Relaxed structures from a DFT study of an adlayer of BH on Ru(10-15)

They can include metastable forms and reference structures, such as a clean host or a free molecule. Learned potentials proposed many of the starting structures, and made any amorphous part.

A slab (B29H29Ru80), relaxed in rev-vdW-DF2 with the first 40 atoms held:
138
Lattice="12.5651 0 0 -1.1695 10.7792 0 0 0 25" pbc="T T F"
Ru 6.883 0.747 6
Ru 6.591 3.442 6
Ru 6.299 6.136 6
Ru 6.006 8.831 6
Ru 0.308 0.034 6.134
Ru 0.016 2.728 6.134
Ru -0.276 5.423 6.134
Ru -0.569 8.118 6.134
Ru 4.544 1.856 6.803
Ru 4.252 4.551 6.803
Ru 3.96 7.246 6.803
Ru 3.667 9.941 6.803
Ru 10.535 1.143 6.937
Ru 10.242 3.838 6.937
Ru 9.95 6.533 6.937
Ru 9.657 9.227 6.937
Ru 2.498 0.271 7.607
Ru 2.205 2.966 7.607
Ru 1.913 5.661 7.607
Ru 1.621 8.355 7.607
Ru 8.196 2.252 7.741
Ru 7.903 4.947 7.741
Ru 7.611 7.642 7.741
Ru 7.318 10.337 7.741
Ru 0.159 1.381 8.411
Ru -0.134 4.075 8.411
Ru -0.426 6.77 8.411
Ru -0.718 9.465 8.411
Ru 6.149 0.667 8.544
Ru 5.857 3.362 8.544
Ru 5.564 6.057 8.544
Ru 5.272 8.752 8.544
Ru 10.385 2.49 9.214
Ru 10.092 5.185 9.214
Ru 9.8 7.88 9.214
Ru 9.508 10.574 9.214
Ru 3.81 1.777 9.348
Ru 3.518 4.471 9.348
Ru 3.225 7.166 9.348
Ru 2.933 9.861 9.348
Ru 8.315 0.897 9.994
Ru 8.024 3.586 10
Ru 7.727 6.29 10
Ru 7.438 8.991 9.984
Ru 1.714 0.192 10.154
Ru 1.436 2.883 10.166
Ru 1.144 5.578 10.159
Ru 0.851 8.264 10.18
Ru 5.972 2.018 10.819
Ru 5.671 4.706 10.797
Ru 5.382 7.391 10.818
Ru 5.088 10.084 10.812
Ru 11.961 1.3 10.897
Ru 11.667 3.989 10.897
Ru 11.394 6.691 10.903
Ru 11.081 9.38 10.893
Ru 3.918 0.415 11.491
Ru 3.649 3.138 11.518
Ru 3.417 5.819 11.517
Ru 3.055 8.504 11.536
Ru 9.64 2.412 11.803
Ru 9.355 5.103 11.751
Ru 9.052 7.794 11.769
Ru 8.746 10.475 11.835
Ru 1.708 1.55 12.529
Ru 0.8 9.644 12.511
Ru 1.399 4.228 12.558
Ru 1.151 6.943 12.582
Ru 7.217 3.499 12.745
Ru 6.985 6.188 12.713
Ru 7.494 0.812 12.77
Ru 6.618 8.881 12.763
B 9.539 1.051 13.436
B 9.225 3.811 13.386
B 8.973 6.374 13.378
B 8.661 9.054 13.444
Ru 4.998 1.891 13.469
B 2.74 5.605 13.469
Ru 4.138 9.981 13.476
B 3.27 0.361 13.638
Ru 11.657 1.265 13.558
Ru 11.353 3.971 13.579
Ru 4.755 4.603 13.636
Ru 11.072 6.633 13.566
Ru 10.783 9.339 13.559
B 2.993 3.096 13.655
B 2.283 8.615 13.696
Ru 4.226 7.285 13.826
B 0.866 0.101 13.913
B 0.563 2.788 13.925
B 0.312 5.485 13.939
B -0.01 8.161 13.918
B 8.32 2.316 14.041
B 7.448 10.339 14.029
B 7.671 7.581 14.088
B 6.944 4.799 14.391
H 9.884 3.955 14.541
B 5.897 6.25 14.527
H 9.627 6.377 14.54
B 6.406 0.68 14.63
H 10.293 1.119 14.574
B 5.57 8.951 14.614
H 9.406 9.141 14.572
B 6.093 3.18 14.716
H 3.046 0.318 14.924
H 2.731 3.011 14.932
B 4.4 0.476 14.994
B 4.079 3.122 15.041
H 1.979 8.738 14.972
B 3.302 8.793 15.09
H 1.105 0.119 15.234
H 8.604 2.325 15.211
B 12.011 2.668 15.165
H 0.8 2.807 15.246
B 11.767 5.363 15.178
B 3.636 5.653 15.196
B 11.431 8.044 15.156
H 0.21 8.176 15.249
H 7.756 10.377 15.193
B 11.146 10.746 15.154
H 0.556 5.518 15.251
H 7.933 7.627 15.266
H 7.617 4.904 15.389
H 6.836 0.717 15.746
H 2.573 5.41 15.725
H 5.993 9.035 15.729
H 6.474 3.02 15.84
H 6.114 6.332 15.831
B 4.858 6.793 15.873
H 4.41 0.539 16.191
H 4.075 3.046 16.239
H 11.695 2.627 16.315
H 11.455 5.339 16.328
H 4.336 5.668 16.336
H 11.105 8.009 16.304
H 3.308 8.9 16.278
H 10.838 10.71 16.306
H 4.92 7.47 16.851

A slab (B32H32Ru80), relaxed in rev-vdW-DF2 with the first 40 atoms held:
144
Lattice="12.5651 0 0 -1.1695 10.7792 0 0 0 25" pbc="T T F"
Ru 6.883 0.747 6
Ru 6.591 3.442 6
Ru 6.299 6.136 6
Ru 6.006 8.831 6
Ru 0.308 0.034 6.134
Ru 0.016 2.728 6.134
Ru -0.276 5.423 6.134
Ru -0.569 8.118 6.134
Ru 4.544 1.856 6.803
Ru 4.252 4.551 6.803
Ru 3.96 7.246 6.803
Ru 3.667 9.941 6.803
Ru 10.535 1.143 6.937
Ru 10.242 3.838 6.937
Ru 9.95 6.533 6.937
Ru 9.657 9.227 6.937
Ru 2.498 0.271 7.607
Ru 2.205 2.966 7.607
Ru 1.913 5.661 7.607
Ru 1.621 8.355 7.607
Ru 8.196 2.252 7.741
Ru 7.903 4.947 7.741
Ru 7.611 7.642 7.741
Ru 7.318 10.337 7.741
Ru 0.159 1.381 8.411
Ru -0.134 4.075 8.411
Ru -0.426 6.77 8.411
Ru -0.718 9.465 8.411
Ru 6.149 0.667 8.544
Ru 5.857 3.362 8.544
Ru 5.564 6.057 8.544
Ru 5.272 8.752 8.544
Ru 10.385 2.49 9.214
Ru 10.092 5.185 9.214
Ru 9.8 7.88 9.214
Ru 9.508 10.574 9.214
Ru 3.81 1.777 9.348
Ru 3.518 4.471 9.348
Ru 3.225 7.166 9.348
Ru 2.933 9.861 9.348
Ru 8.31 0.908 10
Ru 8.002 3.603 10.01
Ru 7.724 6.288 10.028
Ru 7.418 8.984 9.99
Ru 1.783 0.185 10.106
Ru 1.472 2.878 10.094
Ru 1.194 5.577 10.117
Ru 0.889 8.279 10.093
Ru 5.972 2.012 10.818
Ru 5.689 4.723 10.836
Ru 5.389 7.38 10.84
Ru 5.092 10.111 10.803
Ru 11.939 1.296 10.871
Ru 11.646 3.991 10.876
Ru 11.347 6.684 10.881
Ru 11.059 9.38 10.875
Ru 3.65 3.106 11.612
Ru 3.054 8.512 11.619
Ru 9.682 2.408 11.699
Ru 9.423 5.139 11.745
Ru 9.085 7.839 11.678
Ru 8.792 10.491 11.69
Ru 3.369 5.807 11.927
Ru 4.044 0.421 12.054
Ru 1.559 1.508 12.401
Ru 1.247 4.205 12.41
Ru 0.955 6.91 12.401
Ru 0.662 9.6 12.419
Ru 7.612 0.834 12.592
Ru 6.999 6.239 12.664
Ru 6.704 8.925 12.677
Ru 7.354 3.52 12.806
B 9.494 1.005 13.327
B 8.603 9.095 13.335
B 9.305 3.596 13.38
B 3.126 4.036 13.441
B 8.906 6.731 13.381
Ru 11.552 1.227 13.546
B 3.382 2.054 13.456
B 2.751 7.501 13.451
B 2.563 9.463 13.474
Ru 11.312 3.9 13.599
Ru 10.983 6.61 13.579
Ru 10.652 9.332 13.572
B 0.753 0.062 13.794
B 0.475 2.72 13.803
B 8.536 5.097 13.776
B 0.197 5.454 13.802
B -0.174 8.152 13.8
Ru 4.838 7.345 13.933
H 2.15 1.697 13.963
H 1.868 4.089 13.976
Ru 5.124 4.629 13.968
H 1.537 7.166 13.972
H 1.279 9.528 13.981
Ru 5.511 1.941 14.181
B 3.344 5.812 14.198
Ru 4.651 10.037 14.166
B 3.984 0.406 14.299
B 6.852 10.378 14.305
B 7.74 2.071 14.359
H 10.133 1.068 14.516
H 9.197 9.179 14.535
H 9.962 3.531 14.595
B 3.721 3.098 14.819
B 7.955 6.335 14.849
B 3.159 8.533 14.834
B 6.295 8.655 14.786
B 6.757 3.599 14.885
H 2.505 5.722 15.048
B 6.297 6.134 14.971
H 1.113 0.109 15.079
B 12.059 2.599 15.144
H 0.854 2.731 15.093
H 8.487 5.16 15.128
B 11.784 5.262 15.144
H 0.576 5.506 15.076
H 0.194 8.142 15.1
B 11.134 10.755 15.124
H 3.139 0.32 15.163
H 8.566 2.129 15.239
H 10.703 6.889 15.206
B 11.389 8.141 15.18
H 7.639 10.505 15.211
B 6.887 0.727 15.331
B 4.782 5.984 15.646
H 8.521 7.106 15.571
B 5.141 0.539 15.721
B 5.143 3.376 15.729
B 4.66 8.569 15.697
H 3.065 3.046 15.838
H 6.928 8.553 15.801
H 7.353 3.819 15.907
H 2.539 8.426 15.87
H 6.002 6.12 16.242
H 11.861 2.572 16.32
H 11.629 5.254 16.328
H 10.938 10.752 16.3
H 11.291 8.297 16.367
H 7.161 0.744 16.505
H 4.124 5.923 16.639
H 4.752 0.488 16.847
H 5.231 3.452 16.917
H 4.795 8.509 16.881

A slab (B32H32Ru80), relaxed in rev-vdW-DF2 with the first 40 atoms held:
144
Lattice="12.5651 0 0 -1.1695 10.7792 0 0 0 25" pbc="T T F"
Ru 6.883 0.747 6
Ru 6.591 3.442 6
Ru 6.299 6.136 6
Ru 6.006 8.831 6
Ru 0.308 0.034 6.134
Ru 0.016 2.728 6.134
Ru -0.276 5.423 6.134
Ru -0.569 8.118 6.134
Ru 4.544 1.856 6.803
Ru 4.252 4.551 6.803
Ru 3.96 7.246 6.803
Ru 3.667 9.941 6.803
Ru 10.535 1.143 6.937
Ru 10.242 3.838 6.937
Ru 9.95 6.533 6.937
Ru 9.657 9.227 6.937
Ru 2.498 0.271 7.607
Ru 2.205 2.966 7.607
Ru 1.913 5.661 7.607
Ru 1.621 8.355 7.607
Ru 8.196 2.252 7.741
Ru 7.903 4.947 7.741
Ru 7.611 7.642 7.741
Ru 7.318 10.337 7.741
Ru 0.159 1.381 8.411
Ru -0.134 4.075 8.411
Ru -0.426 6.77 8.411
Ru -0.718 9.465 8.411
Ru 6.149 0.667 8.544
Ru 5.857 3.362 8.544
Ru 5.564 6.057 8.544
Ru 5.272 8.752 8.544
Ru 10.385 2.49 9.214
Ru 10.092 5.185 9.214
Ru 9.8 7.88 9.214
Ru 9.508 10.574 9.214
Ru 3.81 1.777 9.348
Ru 3.518 4.471 9.348
Ru 3.225 7.166 9.348
Ru 2.933 9.861 9.348
Ru 8.301 0.892 10.014
Ru 8.028 3.593 9.97
Ru 7.727 6.296 9.993
Ru 7.435 8.975 9.991
Ru 1.761 0.2 10.115
Ru 1.458 2.906 10.12
Ru 0.883 8.26 10.143
Ru 1.162 5.585 10.155
Ru 5.972 1.982 10.806
Ru 5.673 4.69 10.789
Ru 5.384 7.401 10.82
Ru 5.092 10.106 10.795
Ru 11.935 1.305 10.873
Ru 11.665 3.997 10.886
Ru 11.389 6.687 10.888
Ru 11.054 9.365 10.874
Ru 3.395 5.821 11.534
Ru 3.933 0.432 11.662
Ru 9.663 2.393 11.696
Ru 3.699 3.099 11.657
Ru 9.391 5.081 11.698
Ru 3.074 8.603 11.716
Ru 8.782 10.492 11.697
Ru 9.075 7.786 11.762
Ru 1.518 1.547 12.406
Ru 0.652 9.653 12.397
Ru 7.316 3.49 12.554
Ru 1.333 4.284 12.62
Ru 1.113 6.956 12.605
Ru 7.027 6.155 12.719
Ru 6.705 8.906 12.711
Ru 7.636 0.798 12.751
B 9.201 3.68 13.328
B 8.983 6.284 13.349
B 9.519 1.028 13.352
B 8.642 9.207 13.35
B 3.379 1.927 13.529
Ru 4.635 7.269 13.517
Ru 10.679 9.376 13.549
Ru 11.529 1.265 13.574
B 3.065 3.66 13.573
Ru 11.258 3.963 13.593
B 2.891 5.636 13.573
Ru 11.005 6.633 13.567
B 2.467 9.871 13.552
Ru 4.949 4.631 13.709
B 0.742 0.114 13.829
B 2.654 8.111 13.808
B -0.164 8.176 13.823
B 0.42 2.782 13.874
B 0.188 5.503 13.922
B 7.903 7.625 13.931
H 1.153 10.095 13.94
H 2.172 1.433 13.962
Ru 5.504 1.972 13.956
H 1.726 3.852 14.17
H 1.538 7.353 14.167
B 7.717 2.36 14.262
B 7.115 4.688 14.287
Ru 4.516 9.983 14.349
B 6.761 10.194 14.408
H 9.796 3.838 14.522
H 9.647 6.263 14.539
H 9.298 9.381 14.542
B 3.958 0.556 14.568
H 10.1 1.093 14.559
B 6.073 6.186 14.703
B 6.029 8.492 14.711
B 3.875 3.096 14.907
H 2.539 5.76 14.851
B 6.984 0.813 15.038
H 1.083 0.161 15.125
B 3.848 5.946 15.064
H 8.275 7.66 15.069
B 11.371 8.083 15.131
H 0.15 8.273 15.127
B 11.112 10.763 15.141
H 8.398 2.56 15.23
H 0.744 2.736 15.185
B 11.938 2.654 15.17
B 11.678 5.357 15.186
H 0.478 5.511 15.23
H 7.738 4.652 15.314
B 3.839 7.846 15.309
B 2.591 8.963 15.311
H 7.588 10.172 15.288
B 5.572 3.484 15.368
H 3.316 0.659 15.596
B 5.3 0.809 15.724
H 6.502 8.292 15.787
H 6.346 6.279 15.862
H 1.654 9.34 15.947
H 3.454 3.053 16.035
H 7.42 0.934 16.155
H 3.839 5.716 16.247
H 11.687 2.618 16.335
H 11.396 5.346 16.344
H 11.129 8.054 16.299
B 3.999 9.125 16.337
H 10.898 10.733 16.314
H 5.934 3.627 16.496
H 4.57 7.96 16.46
H 5.177 1.045 16.885
H 3.922 9.531 17.449

A slab (B32H32Ru80), relaxed in rev-vdW-DF2 with the first 40 atoms held:
144
Lattice="12.5651 0 0 -1.1695 10.7792 0 0 0 25" pbc="T T F"
Ru 6.883 0.747 6
Ru 6.591 3.442 6
Ru 6.299 6.136 6
Ru 6.006 8.831 6
Ru 0.308 0.034 6.134
Ru 0.016 2.728 6.134
Ru -0.276 5.423 6.134
Ru -0.569 8.118 6.134
Ru 4.544 1.856 6.803
Ru 4.252 4.551 6.803
Ru 3.96 7.246 6.803
Ru 3.667 9.941 6.803
Ru 10.535 1.143 6.937
Ru 10.242 3.838 6.937
Ru 9.95 6.533 6.937
Ru 9.657 9.227 6.937
Ru 2.498 0.271 7.607
Ru 2.205 2.966 7.607
Ru 1.913 5.661 7.607
Ru 1.621 8.355 7.607
Ru 8.196 2.252 7.741
Ru 7.903 4.947 7.741
Ru 7.611 7.642 7.741
Ru 7.318 10.337 7.741
Ru 0.159 1.381 8.411
Ru -0.134 4.075 8.411
Ru -0.426 6.77 8.411
Ru -0.718 9.465 8.411
Ru 6.149 0.667 8.544
Ru 5.857 3.362 8.544
Ru 5.564 6.057 8.544
Ru 5.272 8.752 8.544
Ru 10.385 2.49 9.214
Ru 10.092 5.185 9.214
Ru 9.8 7.88 9.214
Ru 9.508 10.574 9.214
Ru 3.81 1.777 9.348
Ru 3.518 4.471 9.348
Ru 3.225 7.166 9.348
Ru 2.933 9.861 9.348
Ru 8.312 0.901 9.993
Ru 7.989 3.592 10.028
Ru 7.727 6.291 9.993
Ru 7.405 8.982 10.028
Ru 1.783 0.192 10.115
Ru 1.48 2.889 10.103
Ru 1.199 5.582 10.115
Ru 0.895 8.279 10.103
Ru 5.973 2.004 10.8
Ru 5.678 4.713 10.8
Ru 5.388 7.394 10.8
Ru 5.093 10.103 10.8
Ru 11.934 1.295 10.879
Ru 11.647 3.989 10.878
Ru 11.35 6.685 10.879
Ru 11.062 9.378 10.878
Ru 3.643 3.122 11.618
Ru 3.059 8.512 11.618
Ru 9.679 2.407 11.691
Ru 9.382 5.112 11.69
Ru 9.094 7.797 11.691
Ru 8.797 10.502 11.69
Ru 4.039 0.435 12.061
Ru 3.455 5.825 12.062
Ru 1.565 1.534 12.412
Ru 1.27 4.225 12.422
Ru 0.98 6.924 12.412
Ru 0.685 9.615 12.421
Ru 7.6 0.825 12.567
Ru 7.016 6.214 12.567
Ru 7.35 3.523 12.815
Ru 6.765 8.913 12.815
B 9.489 1.028 13.332
B 9.267 3.733 13.324
B 8.904 6.417 13.332
B 8.682 9.122 13.324
Ru 11.549 1.25 13.547
B 3.401 2.084 13.462
B 3.181 4.078 13.465
Ru 10.965 6.639 13.548
B 2.816 7.474 13.462
B 2.596 9.468 13.465
Ru 11.279 3.952 13.57
Ru 10.694 9.342 13.57
B 0.769 0.093 13.802
B 0.454 2.764 13.807
B 0.184 5.483 13.802
B -0.131 8.154 13.807
H 2.165 1.767 13.974
H 1.906 4.123 13.983
H 1.581 7.157 13.974
H 1.321 9.513 13.983
Ru 5.515 1.947 14.225
Ru 5.219 4.666 14.226
Ru 4.931 7.337 14.225
Ru 4.634 10.056 14.226
B 3.968 0.429 14.291
B 7.749 2 14.349
B 7.41 5.096 14.35
B 3.383 5.818 14.291
B 7.165 7.39 14.35
B 6.826 10.486 14.35
H 10.147 1.092 14.521
H 9.841 3.799 14.54
H 9.562 6.481 14.521
H 9.256 9.19 14.54
B 3.748 3.13 14.848
B 3.163 8.52 14.848
H 1.129 0.147 15.084
B 12.014 2.655 15.132
H 0.817 2.789 15.099
B 6.838 3.467 15.05
B 11.739 5.374 15.127
H 0.545 5.536 15.085
B 11.429 8.044 15.132
H 0.232 8.179 15.099
B 6.253 8.857 15.05
B 11.154 10.764 15.127
H 3.12 0.339 15.152
H 8.595 2.092 15.206
H 8.255 5.187 15.208
H 2.536 5.728 15.152
H 8.01 7.482 15.206
H 7.671 10.576 15.207
B 6.856 0.742 15.416
B 6.271 6.132 15.416
B 5.084 0.55 15.753
B 4.498 5.94 15.753
H 3.076 3.055 15.854
B 5.148 3.282 15.857
H 2.492 8.445 15.854
B 4.564 8.672 15.856
H 7.329 3.52 16.147
H 6.744 8.91 16.147
H 11.799 2.635 16.304
H 11.54 5.35 16.303
H 11.214 8.024 16.304
H 10.955 10.74 16.303
H 7.118 0.771 16.592
H 6.533 6.161 16.592
H 4.668 0.506 16.868
H 4.083 5.896 16.869
H 5.175 3.285 17.047
H 4.59 8.675 17.047
